Relaxed structures from a DFT study of the reaction SiH3CH3(g) + H* → SiH2CH3* + H2(g) (exchange with a surface group; the two bonds swap partners) at a surface Ge atom next to Si on H-covered Si(001)-2×1

They can include metastable forms, forms that only their symmetry keeps from distorting, and reference structures, such as a clean host or a free molecule. Many lattices were held, and may come from another functional. Learned potentials proposed many of the starting structures, and made any amorphous part.

A slab (1 C, 1 Ge, 54 H and 112 Si atoms), relaxed in r2SCAN+rVV10 with the first 64 atoms held:
168
Lattice="15.3748 0 0 0 15.3748 0 0 0 30" pbc="T T F"
H 1.922 0.789 6
H 5.766 0.789 6
H 9.609 0.789 6
H 13.453 0.789 6
H 1.922 3.055 6
H 5.766 3.055 6
H 9.609 3.055 6
H 13.453 3.055 6
H 1.922 4.633 6
H 5.766 4.633 6
H 9.609 4.633 6
H 13.453 4.633 6
H 1.922 6.899 6
H 5.766 6.899 6
H 9.609 6.899 6
H 13.453 6.899 6
H 1.922 8.476 6
H 5.766 8.476 6
H 9.609 8.476 6
H 13.453 8.476 6
H 1.922 10.742 6
H 5.766 10.742 6
H 9.609 10.742 6
H 13.453 10.742 6
H 1.922 12.32 6
H 5.766 12.32 6
H 9.609 12.32 6
H 13.453 12.32 6
H 1.922 14.586 6
H 5.766 14.586 6
H 9.609 14.586 6
H 13.453 14.586 6
Si 1.922 1.922 6.968
Si 5.766 1.922 6.968
Si 9.609 1.922 6.968
Si 13.453 1.922 6.968
Si 1.922 5.766 6.968
Si 5.766 5.766 6.968
Si 9.609 5.766 6.968
Si 13.453 5.766 6.968
Si 1.922 9.609 6.968
Si 5.766 9.609 6.968
Si 9.609 9.609 6.968
Si 13.453 9.609 6.968
Si 1.922 13.453 6.968
Si 5.766 13.453 6.968
Si 9.609 13.453 6.968
Si 13.453 13.453 6.968
Si 0 1.922 8.327
Si 3.844 1.922 8.327
Si 7.687 1.922 8.327
Si 11.531 1.922 8.327
Si 0 5.766 8.327
Si 3.844 5.766 8.327
Si 7.687 5.766 8.327
Si 11.531 5.766 8.327
Si 0 9.609 8.327
Si 3.844 9.609 8.327
Si 7.687 9.609 8.327
Si 11.531 9.609 8.327
Si 0 13.453 8.327
Si 3.844 13.453 8.327
Si 7.687 13.453 8.327
Si 11.531 13.453 8.327
Si 3.877 0 9.682
Si 7.655 0 9.682
Si 11.562 0 9.681
Si 15.34 0 9.681
Si 3.879 3.843 9.681
Si 7.657 3.844 9.683
Si 11.563 3.842 9.679
Si 15.342 3.843 9.68
Si 3.88 7.688 9.683
Si 7.655 7.688 9.684
Si 11.56 7.688 9.683
Si 15.341 7.688 9.682
Si 3.879 11.531 9.682
Si 7.656 11.53 9.684
Si 11.563 11.532 9.68
Si 15.343 11.531 9.681
Si 1.921 0.001 10.951
Si 9.609 0 10.954
Si 1.923 3.842 10.95
Si 9.612 3.844 10.954
Si 1.923 7.687 10.952
Si 9.607 7.688 10.96
Si 1.924 11.531 10.952
Si 9.612 11.529 10.956
Si 5.766 -0.001 11.122
Si 13.451 0 11.12
Si 5.767 3.844 11.123
Si 13.453 3.84 11.115
Si 5.768 7.689 11.128
Si 13.451 7.688 11.12
Si 5.767 11.529 11.125
Si 13.453 11.534 11.117
Si 1.92 1.922 12.267
Si 9.608 1.922 12.267
Si 1.92 5.764 12.263
Si 9.608 5.764 12.271
Si 1.924 9.609 12.266
Si 9.605 9.61 12.276
Si 1.919 13.454 12.265
Si 9.608 13.453 12.267
Si 5.767 1.921 12.523
Si 13.449 1.921 12.519
Si 5.764 5.764 12.526
Si 13.45 5.76 12.513
Si 5.765 9.61 12.533
Si 13.45 9.614 12.515
Si 5.767 13.452 12.523
Si 13.449 13.453 12.52
Si 0.103 5.762 13.75
Si 0.105 1.921 13.756
Si 3.733 1.922 13.759
Si 7.798 1.918 13.761
Si 11.42 1.921 13.76
Si 7.796 5.743 13.761
Si 3.73 5.762 13.759
Si 11.427 5.76 13.757
Si 0.104 9.612 13.751
Si 3.731 9.608 13.767
Si 7.794 9.63 13.771
Si 11.426 9.614 13.76
Si 0.105 13.453 13.757
Si 3.732 13.454 13.756
Si 7.798 13.457 13.762
Si 11.42 13.453 13.761
Si 0.715 0 14.975
Si 3.122 0 14.976
Si 8.406 0 14.978
Si 10.813 0 14.978
Si 0.712 3.844 14.973
Si 3.119 3.842 14.978
Si 8.407 3.833 14.983
Si 10.814 3.842 14.978
Si 0.702 7.687 14.965
Si 3.105 7.682 14.969
Ge 8.419 7.684 15.015
Si 10.862 7.685 14.98
Si 0.713 11.531 14.973
Si 3.12 11.534 14.974
Si 8.406 11.545 14.987
Si 10.813 11.534 14.98
H 0.18 0.002 16.369
H 3.656 0 16.371
H 7.872 0.001 16.372
H 11.348 0.001 16.372
H 0.177 3.847 16.367
H 3.648 3.844 16.374
H 7.877 3.836 16.379
H 11.35 3.841 16.372
H 0.173 7.687 16.362
H 3.609 7.661 16.372
H 11.407 7.683 16.369
H 5.739 9.488 16.403
H 0.179 11.525 16.367
H 3.65 11.547 16.369
H 11.35 11.536 16.373
H 7.88 11.553 16.383
H 7.901 7.662 16.461
Si 5.775 9.055 17.828
H 5.754 7.571 17.859
H 3.382 9.46 18.324
H 7.061 9.515 18.412
C 4.331 9.76 18.776
H 4.366 10.852 18.79
H 4.341 9.407 19.81

A slab (1 C, 1 Ge, 54 H and 112 Si atoms), relaxed in r2SCAN+rVV10 with the first 64 atoms held:
168
Lattice="15.3748 0 0 0 15.3748 0 0 0 30" pbc="T T F"
H 1.922 0.789 6
H 5.766 0.789 6
H 9.609 0.789 6
H 13.453 0.789 6
H 1.922 3.055 6
H 5.766 3.055 6
H 9.609 3.055 6
H 13.453 3.055 6
H 1.922 4.633 6
H 5.766 4.633 6
H 9.609 4.633 6
H 13.453 4.633 6
H 1.922 6.899 6
H 5.766 6.899 6
H 9.609 6.899 6
H 13.453 6.899 6
H 1.922 8.476 6
H 5.766 8.476 6
H 9.609 8.476 6
H 13.453 8.476 6
H 1.922 10.742 6
H 5.766 10.742 6
H 9.609 10.742 6
H 13.453 10.742 6
H 1.922 12.32 6
H 5.766 12.32 6
H 9.609 12.32 6
H 13.453 12.32 6
H 1.922 14.586 6
H 5.766 14.586 6
H 9.609 14.586 6
H 13.453 14.586 6
Si 1.922 1.922 6.968
Si 5.766 1.922 6.968
Si 9.609 1.922 6.968
Si 13.453 1.922 6.968
Si 1.922 5.766 6.968
Si 5.766 5.766 6.968
Si 9.609 5.766 6.968
Si 13.453 5.766 6.968
Si 1.922 9.609 6.968
Si 5.766 9.609 6.968
Si 9.609 9.609 6.968
Si 13.453 9.609 6.968
Si 1.922 13.453 6.968
Si 5.766 13.453 6.968
Si 9.609 13.453 6.968
Si 13.453 13.453 6.968
Si 0 1.922 8.327
Si 3.844 1.922 8.327
Si 7.687 1.922 8.327
Si 11.531 1.922 8.327
Si 0 5.766 8.327
Si 3.844 5.766 8.327
Si 7.687 5.766 8.327
Si 11.531 5.766 8.327
Si 0 9.609 8.327
Si 3.844 9.609 8.327
Si 7.687 9.609 8.327
Si 11.531 9.609 8.327
Si 0 13.453 8.327
Si 3.844 13.453 8.327
Si 7.687 13.453 8.327
Si 11.531 13.453 8.327
Si 3.875 0 9.681
Si 7.654 0 9.681
Si 11.564 0 9.681
Si 15.341 0 9.682
Si 3.876 3.843 9.682
Si 7.655 3.844 9.682
Si 11.563 3.843 9.681
Si 15.342 3.844 9.682
Si 3.877 7.687 9.682
Si 7.655 7.687 9.682
Si 11.562 7.687 9.683
Si 15.342 7.687 9.683
Si 3.877 11.531 9.682
Si 7.655 11.531 9.682
Si 11.565 11.532 9.68
Si 15.343 11.531 9.682
Si 1.921 0 10.954
Si 9.609 0 10.952
Si 1.922 3.844 10.954
Si 9.61 3.845 10.954
Si 1.922 7.687 10.954
Si 9.608 7.687 10.956
Si 1.923 11.53 10.955
Si 9.612 11.533 10.951
Si 5.764 -0.001 11.119
Si 13.452 -0.001 11.123
Si 5.765 3.844 11.121
Si 13.453 3.842 11.121
Si 5.766 7.687 11.123
Si 13.452 7.688 11.123
Si 5.765 11.53 11.121
Si 13.453 11.532 11.121
Si 1.92 1.922 12.269
Si 9.608 1.922 12.265
Si 1.921 5.766 12.269
Si 9.605 5.765 12.271
Si 1.923 9.608 12.27
Si 9.611 9.612 12.264
Si 1.919 13.452 12.269
Si 9.608 13.454 12.266
Si 5.763 1.92 12.52
Si 13.451 1.922 12.523
Si 5.764 5.765 12.524
Si 13.451 5.763 12.521
Si 5.765 9.609 12.523
Si 13.451 9.612 12.522
Si 5.763 13.453 12.52
Si 13.45 13.452 12.524
Si 7.8 9.62 13.748
Si 0.107 1.921 13.762
Si 3.733 1.921 13.76
Si 7.794 1.917 13.755
Si 11.419 1.922 13.759
Si 0.106 5.765 13.759
Si 3.733 5.766 13.763
Si 7.794 5.752 13.759
Si 11.42 5.762 13.76
Si 0.108 9.609 13.759
Si 3.735 9.607 13.765
Si 11.42 9.612 13.76
Si 0.107 13.452 13.762
Si 3.733 13.452 13.76
Si 7.794 13.459 13.756
Si 11.418 13.454 13.762
Si 0.718 -0.001 14.979
Si 3.125 -0.001 14.978
Si 8.403 0.001 14.975
Si 10.81 0.002 14.978
Si 0.719 3.844 14.976
Si 3.126 3.843 14.979
Si 8.398 3.834 14.977
Si 10.806 3.841 14.977
Si 0.713 7.686 14.976
Si 3.119 7.686 14.983
Ge 8.386 7.689 15.046
Si 10.837 7.686 14.978
Si 0.718 11.529 14.978
Si 3.126 11.53 14.979
Si 8.397 11.538 14.969
Si 10.805 11.531 14.979
H 3.66 -0.001 16.372
H 7.867 0.002 16.369
H 11.341 0.005 16.373
H 0.186 3.845 16.371
H 3.659 3.842 16.375
H 7.866 3.824 16.371
H 11.339 3.839 16.371
H 0.177 7.684 16.37
H 3.644 7.685 16.379
H 11.398 7.689 16.363
H 0.186 11.527 16.373
H 3.659 11.533 16.374
H 7.855 11.54 16.361
H 11.336 11.531 16.375
H 0.185 15.373 16.374
H 6.176 8.392 17.192
Si 7.534 7.787 17.263
H 7.394 6.402 17.788
H 8.809 9.801 17.966
C 8.652 8.799 18.371
H 9.628 8.32 18.48
H 12.618 6.74 18.826
H 12.52 6.199 19.326
H 8.208 8.9 19.365

A slab (1 C, 1 Ge, 54 H and 112 Si atoms), relaxed in r2SCAN+rVV10 with the first 64 atoms held:
168
Lattice="15.3748 0 0 0 15.3748 0 0 0 30" pbc="T T F"
H 1.922 0.789 6
H 5.766 0.789 6
H 9.609 0.789 6
H 13.453 0.789 6
H 1.922 3.055 6
H 5.766 3.055 6
H 9.609 3.055 6
H 13.453 3.055 6
H 1.922 4.633 6
H 5.766 4.633 6
H 9.609 4.633 6
H 13.453 4.633 6
H 1.922 6.899 6
H 5.766 6.899 6
H 9.609 6.899 6
H 13.453 6.899 6
H 1.922 8.476 6
H 5.766 8.476 6
H 9.609 8.476 6
H 13.453 8.476 6
H 1.922 10.742 6
H 5.766 10.742 6
H 9.609 10.742 6
H 13.453 10.742 6
H 1.922 12.32 6
H 5.766 12.32 6
H 9.609 12.32 6
H 13.453 12.32 6
H 1.922 14.586 6
H 5.766 14.586 6
H 9.609 14.586 6
H 13.453 14.586 6
Si 1.922 1.922 6.968
Si 5.766 1.922 6.968
Si 9.609 1.922 6.968
Si 13.453 1.922 6.968
Si 1.922 5.766 6.968
Si 5.766 5.766 6.968
Si 9.609 5.766 6.968
Si 13.453 5.766 6.968
Si 1.922 9.609 6.968
Si 5.766 9.609 6.968
Si 9.609 9.609 6.968
Si 13.453 9.609 6.968
Si 1.922 13.453 6.968
Si 5.766 13.453 6.968
Si 9.609 13.453 6.968
Si 13.453 13.453 6.968
Si 0 1.922 8.327
Si 3.844 1.922 8.327
Si 7.687 1.922 8.327
Si 11.531 1.922 8.327
Si 0 5.766 8.327
Si 3.844 5.766 8.327
Si 7.687 5.766 8.327
Si 11.531 5.766 8.327
Si 0 9.609 8.327
Si 3.844 9.609 8.327
Si 7.687 9.609 8.327
Si 11.531 9.609 8.327
Si 0 13.453 8.327
Si 3.844 13.453 8.327
Si 7.687 13.453 8.327
Si 11.531 13.453 8.327
Si 3.876 0 9.681
Si 7.654 0 9.682
Si 11.565 0 9.68
Si 15.342 0 9.681
Si 3.877 3.843 9.681
Si 7.655 3.844 9.683
Si 11.563 3.843 9.681
Si 15.343 3.843 9.681
Si 3.878 7.687 9.684
Si 7.654 7.688 9.684
Si 11.561 7.688 9.684
Si 15.342 7.688 9.682
Si 3.878 11.531 9.682
Si 7.655 11.53 9.683
Si 11.564 11.531 9.681
Si 15.344 11.531 9.681
Si 1.922 0 10.953
Si 9.611 0.001 10.951
Si 1.922 3.843 10.952
Si 9.61 3.844 10.954
Si 1.922 7.689 10.955
Si 9.606 7.688 10.959
Si 1.923 11.53 10.954
Si 9.611 11.528 10.955
Si 5.765 0 11.121
Si 13.453 0 11.12
Si 5.765 3.843 11.122
Si 13.453 3.841 11.118
Si 5.766 7.688 11.128
Si 13.452 7.687 11.121
Si 5.766 11.529 11.124
Si 13.454 11.533 11.118
Si 1.922 1.922 12.266
Si 9.61 1.921 12.266
Si 1.92 5.764 12.265
Si 9.608 5.765 12.271
Si 1.925 9.61 12.271
Si 9.605 9.609 12.275
Si 1.921 13.453 12.265
Si 9.612 13.454 12.263
Si 5.765 1.921 12.523
Si 13.453 1.921 12.521
Si 5.763 5.763 12.526
Si 13.452 5.761 12.517
Si 5.762 9.61 12.533
Si 13.453 9.613 12.517
Si 5.764 13.453 12.521
Si 13.454 13.454 12.519
Si 0.11 1.921 13.759
Si 3.733 1.922 13.76
Si 7.797 1.917 13.758
Si 11.422 1.921 13.758
Si 7.794 5.744 13.761
Si 0.106 5.762 13.756
Si 3.729 5.764 13.76
Si 11.426 5.761 13.759
Si 0.106 9.611 13.756
Si 3.732 9.609 13.774
Si 7.792 9.63 13.769
Si 11.426 9.614 13.759
Si 0.109 13.453 13.757
Si 3.732 13.453 13.758
Si 7.799 13.46 13.752
Si 11.424 13.454 13.756
Si 0.717 -0.001 14.976
Si 3.125 -0.001 14.976
Si 8.408 -0.001 14.975
Si 10.815 0 14.976
Si 0.716 3.843 14.976
Si 3.123 3.844 14.979
Si 8.406 3.831 14.98
Si 10.814 3.841 14.978
Si 0.706 7.686 14.971
Si 3.11 7.683 14.977
Ge 8.415 7.685 15.018
Si 10.859 7.687 14.981
Si 0.713 11.532 14.976
Si 3.12 11.536 14.981
Si 8.409 11.549 14.976
Si 10.816 11.535 14.977
H 11.349 0 16.37
H 0.18 3.843 16.369
H 3.658 3.845 16.373
H 7.871 3.832 16.374
H 11.349 3.84 16.372
H 0.172 7.685 16.365
H 3.616 7.66 16.38
H 11.403 7.687 16.371
H 5.747 9.517 16.393
H 0.177 11.533 16.369
H 11.349 11.536 16.372
H 3.645 11.557 16.377
H 7.878 11.565 16.369
H 0.183 15.373 16.37
H 3.658 15.373 16.371
H 7.872 15.369 16.369
H 7.893 7.668 16.464
Si 5.658 9.201 17.845
H 5.724 7.726 18.002
H 4.332 9.661 18.33
H 8.012 9.719 18.422
H 6.972 11.118 18.708
C 7.033 10.03 18.796
H 6.979 9.772 19.857

A slab (1 C, 1 Ge, 54 H and 112 Si atoms), relaxed in r2SCAN+rVV10 with the first 64 atoms held:
168
Lattice="15.3748 0 0 0 15.3748 0 0 0 30" pbc="T T F"
H 1.922 0.789 6
H 5.766 0.789 6
H 9.609 0.789 6
H 13.453 0.789 6
H 1.922 3.055 6
H 5.766 3.055 6
H 9.609 3.055 6
H 13.453 3.055 6
H 1.922 4.633 6
H 5.766 4.633 6
H 9.609 4.633 6
H 13.453 4.633 6
H 1.922 6.899 6
H 5.766 6.899 6
H 9.609 6.899 6
H 13.453 6.899 6
H 1.922 8.476 6
H 5.766 8.476 6
H 9.609 8.476 6
H 13.453 8.476 6
H 1.922 10.742 6
H 5.766 10.742 6
H 9.609 10.742 6
H 13.453 10.742 6
H 1.922 12.32 6
H 5.766 12.32 6
H 9.609 12.32 6
H 13.453 12.32 6
H 1.922 14.586 6
H 5.766 14.586 6
H 9.609 14.586 6
H 13.453 14.586 6
Si 1.922 1.922 6.968
Si 5.766 1.922 6.968
Si 9.609 1.922 6.968
Si 13.453 1.922 6.968
Si 1.922 5.766 6.968
Si 5.766 5.766 6.968
Si 9.609 5.766 6.968
Si 13.453 5.766 6.968
Si 1.922 9.609 6.968
Si 5.766 9.609 6.968
Si 9.609 9.609 6.968
Si 13.453 9.609 6.968
Si 1.922 13.453 6.968
Si 5.766 13.453 6.968
Si 9.609 13.453 6.968
Si 13.453 13.453 6.968
Si 0 1.922 8.327
Si 3.844 1.922 8.327
Si 7.687 1.922 8.327
Si 11.531 1.922 8.327
Si 0 5.766 8.327
Si 3.844 5.766 8.327
Si 7.687 5.766 8.327
Si 11.531 5.766 8.327
Si 0 9.609 8.327
Si 3.844 9.609 8.327
Si 7.687 9.609 8.327
Si 11.531 9.609 8.327
Si 0 13.453 8.327
Si 3.844 13.453 8.327
Si 7.687 13.453 8.327
Si 11.531 13.453 8.327
Si 3.876 0 9.681
Si 7.654 0 9.682
Si 11.564 0 9.681
Si 15.341 0 9.681
Si 3.876 3.843 9.681
Si 7.656 3.844 9.682
Si 11.564 3.843 9.681
Si 15.342 3.843 9.681
Si 3.878 7.688 9.683
Si 7.654 7.688 9.683
Si 11.562 7.688 9.684
Si 15.341 7.688 9.683
Si 3.877 11.531 9.682
Si 7.656 11.53 9.683
Si 11.564 11.531 9.681
Si 15.343 11.531 9.682
Si 1.921 0.001 10.951
Si 9.61 0 10.953
Si 1.921 3.843 10.952
Si 9.611 3.843 10.954
Si 1.922 7.688 10.954
Si 9.607 7.687 10.958
Si 1.923 11.53 10.954
Si 9.611 11.529 10.955
Si 5.765 0 11.121
Si 13.452 0 11.12
Si 5.765 3.842 11.12
Si 13.453 3.842 11.12
Si 5.766 7.688 11.126
Si 13.451 7.686 11.122
Si 5.765 11.531 11.122
Si 13.454 11.532 11.12
Si 1.921 1.922 12.266
Si 9.609 1.921 12.267
Si 1.919 5.765 12.265
Si 9.608 5.763 12.271
Si 1.924 9.609 12.272
Si 9.608 9.609 12.274
Si 1.92 13.454 12.263
Si 9.61 13.452 12.266
Si 5.765 1.921 12.523
Si 13.453 1.921 12.522
Si 5.763 5.762 12.522
Si 13.452 5.762 12.521
Si 5.762 9.612 12.528
Si 13.452 9.611 12.52
Si 5.765 13.453 12.522
Si 13.452 13.454 12.52
Si 0.109 1.921 13.759
Si 3.732 1.922 13.76
Si 7.797 1.916 13.758
Si 11.421 1.921 13.76
Si 7.793 5.742 13.756
Si 0.108 5.763 13.758
Si 3.731 5.763 13.757
Si 11.423 5.762 13.763
Si 0.107 9.609 13.759
Si 3.734 9.61 13.773
Si 7.793 9.631 13.762
Si 11.424 9.611 13.763
Si 0.107 13.454 13.756
Si 3.731 13.455 13.755
Si 7.797 13.457 13.759
Si 11.422 13.453 13.758
Si 0.717 -0.001 14.976
Si 3.124 0 14.976
Si 8.407 -0.001 14.977
Si 10.815 -0.001 14.977
Si 0.718 3.842 14.977
Si 3.125 3.844 14.978
Si 8.404 3.832 14.98
Si 10.811 3.84 14.981
Si 0.714 7.685 14.975
Si 3.121 7.68 14.979
Ge 8.405 7.684 15.014
Si 10.851 7.687 14.987
Si 0.712 11.533 14.974
Si 3.118 11.539 14.977
Si 8.408 11.544 14.981
Si 10.816 11.534 14.98
H 7.872 -0.001 16.37
H 11.348 -0.001 16.371
H 0.182 3.843 16.37
H 3.661 3.846 16.371
H 7.867 3.834 16.373
H 11.346 3.838 16.374
H 0.18 7.684 16.37
H 3.647 7.658 16.375
H 11.392 7.686 16.377
H 0.179 11.535 16.368
H 7.878 11.546 16.377
H 11.349 11.536 16.374
H 3.641 11.565 16.373
H 0.183 15.372 16.37
H 3.659 15.371 16.37
H 7.858 7.673 16.451
H 5.847 9.541 16.775
H 4.437 9.63 17.838
C 5.529 9.665 17.815
H 5.842 10.658 18.147
H 5.884 6.983 18.408
Si 6.249 8.333 18.909
H 7.73 8.425 18.958
H 5.731 8.473 20.293

A slab (1 C, 1 Ge, 54 H and 112 Si atoms), relaxed in r2SCAN+rVV10 with the first 64 atoms held:
168
Lattice="15.3748 0 0 0 15.3748 0 0 0 30" pbc="T T F"
H 1.922 0.789 6
H 5.766 0.789 6
H 9.609 0.789 6
H 13.453 0.789 6
H 1.922 3.055 6
H 5.766 3.055 6
H 9.609 3.055 6
H 13.453 3.055 6
H 1.922 4.633 6
H 5.766 4.633 6
H 9.609 4.633 6
H 13.453 4.633 6
H 1.922 6.899 6
H 5.766 6.899 6
H 9.609 6.899 6
H 13.453 6.899 6
H 1.922 8.476 6
H 5.766 8.476 6
H 9.609 8.476 6
H 13.453 8.476 6
H 1.922 10.742 6
H 5.766 10.742 6
H 9.609 10.742 6
H 13.453 10.742 6
H 1.922 12.32 6
H 5.766 12.32 6
H 9.609 12.32 6
H 13.453 12.32 6
H 1.922 14.586 6
H 5.766 14.586 6
H 9.609 14.586 6
H 13.453 14.586 6
Si 1.922 1.922 6.968
Si 5.766 1.922 6.968
Si 9.609 1.922 6.968
Si 13.453 1.922 6.968
Si 1.922 5.766 6.968
Si 5.766 5.766 6.968
Si 9.609 5.766 6.968
Si 13.453 5.766 6.968
Si 1.922 9.609 6.968
Si 5.766 9.609 6.968
Si 9.609 9.609 6.968
Si 13.453 9.609 6.968
Si 1.922 13.453 6.968
Si 5.766 13.453 6.968
Si 9.609 13.453 6.968
Si 13.453 13.453 6.968
Si 0 1.922 8.327
Si 3.844 1.922 8.327
Si 7.687 1.922 8.327
Si 11.531 1.922 8.327
Si 0 5.766 8.327
Si 3.844 5.766 8.327
Si 7.687 5.766 8.327
Si 11.531 5.766 8.327
Si 0 9.609 8.327
Si 3.844 9.609 8.327
Si 7.687 9.609 8.327
Si 11.531 9.609 8.327
Si 0 13.453 8.327
Si 3.844 13.453 8.327
Si 7.687 13.453 8.327
Si 11.531 13.453 8.327
Si 3.876 0 9.681
Si 7.654 0 9.681
Si 11.565 -0.001 9.68
Si 15.342 0 9.682
Si 3.876 3.844 9.682
Si 7.656 3.845 9.683
Si 11.563 3.844 9.683
Si 15.342 3.844 9.682
Si 3.878 7.686 9.683
Si 7.655 7.687 9.684
Si 11.562 7.686 9.685
Si 15.34 7.687 9.683
Si 3.876 11.532 9.68
Si 7.655 11.531 9.681
Si 11.566 11.532 9.68
Si 15.343 11.532 9.681
Si 9.611 15.373 10.949
Si 1.922 -0.001 10.953
Si 1.922 3.844 10.953
Si 9.61 3.846 10.957
Si 1.921 7.687 10.953
Si 9.607 7.684 10.96
Si 1.922 11.531 10.953
Si 9.612 11.531 10.95
Si 5.764 -0.001 11.12
Si 13.454 -0.001 11.121
Si 5.765 3.843 11.121
Si 13.453 3.844 11.122
Si 5.767 7.685 11.126
Si 13.451 7.685 11.125
Si 5.764 11.533 11.119
Si 13.455 11.532 11.119
Si 1.921 1.921 12.266
Si 9.61 1.919 12.261
Si 1.92 5.765 12.267
Si 9.606 5.764 12.282
Si 1.92 9.609 12.266
Si 9.609 9.612 12.265
Si 1.922 13.452 12.267
Si 9.611 13.452 12.264
Si 5.763 1.92 12.519
Si 13.453 1.921 12.521
Si 5.766 5.762 12.528
Si 13.448 5.763 12.528
Si 5.761 9.612 12.519
Si 13.452 9.612 12.52
Si 5.765 13.453 12.521
Si 13.453 13.453 12.521
Si 7.797 1.914 13.749
Si 7.793 9.635 13.748
Si 0.109 1.92 13.759
Si 3.733 1.921 13.759
Si 11.421 1.92 13.755
Si 7.792 5.742 13.774
Si 0.108 5.764 13.761
Si 3.731 5.765 13.76
Si 11.42 5.762 13.777
Si 0.108 9.609 13.759
Si 3.732 9.609 13.76
Si 11.422 9.613 13.757
Si 0.11 13.452 13.759
Si 3.734 13.451 13.76
Si 7.798 13.457 13.756
Si 11.421 13.452 13.758
Si 0.718 -0.001 14.977
Si 3.125 -0.001 14.977
Si 8.406 0 14.972
Si 10.813 0 14.974
Si 0.718 3.842 14.977
Si 3.125 3.842 14.978
Si 8.402 3.819 14.984
Si 10.811 3.831 14.987
Si 0.717 7.687 14.977
Si 3.125 7.687 14.978
Ge 8.399 7.7 15.016
Si 10.847 7.697 14.992
Si 0.717 11.53 14.977
Si 3.125 11.53 14.978
Si 8.404 11.542 14.976
Si 10.812 11.533 14.978
H 0.184 -0.001 16.371
H 3.659 0 16.371
H 7.87 0.002 16.365
H 11.346 0.004 16.368
H 0.184 3.841 16.371
H 3.66 3.843 16.372
H 7.853 3.786 16.371
H 11.353 3.809 16.377
H 0.182 7.687 16.371
H 3.659 7.687 16.372
H 7.828 7.736 16.443
H 11.399 7.717 16.377
H 0.183 11.53 16.371
H 3.659 11.53 16.372
H 7.865 11.536 16.368
H 11.346 11.532 16.372
H 9.6 5.743 17.183
H 7.655 5.846 18.593
Si 9.13 6.006 18.568
H 9.458 7.417 18.897
H 9.707 3.792 19.511
H 11.041 4.934 19.716
C 9.954 4.828 19.756
H 9.634 5.018 20.784
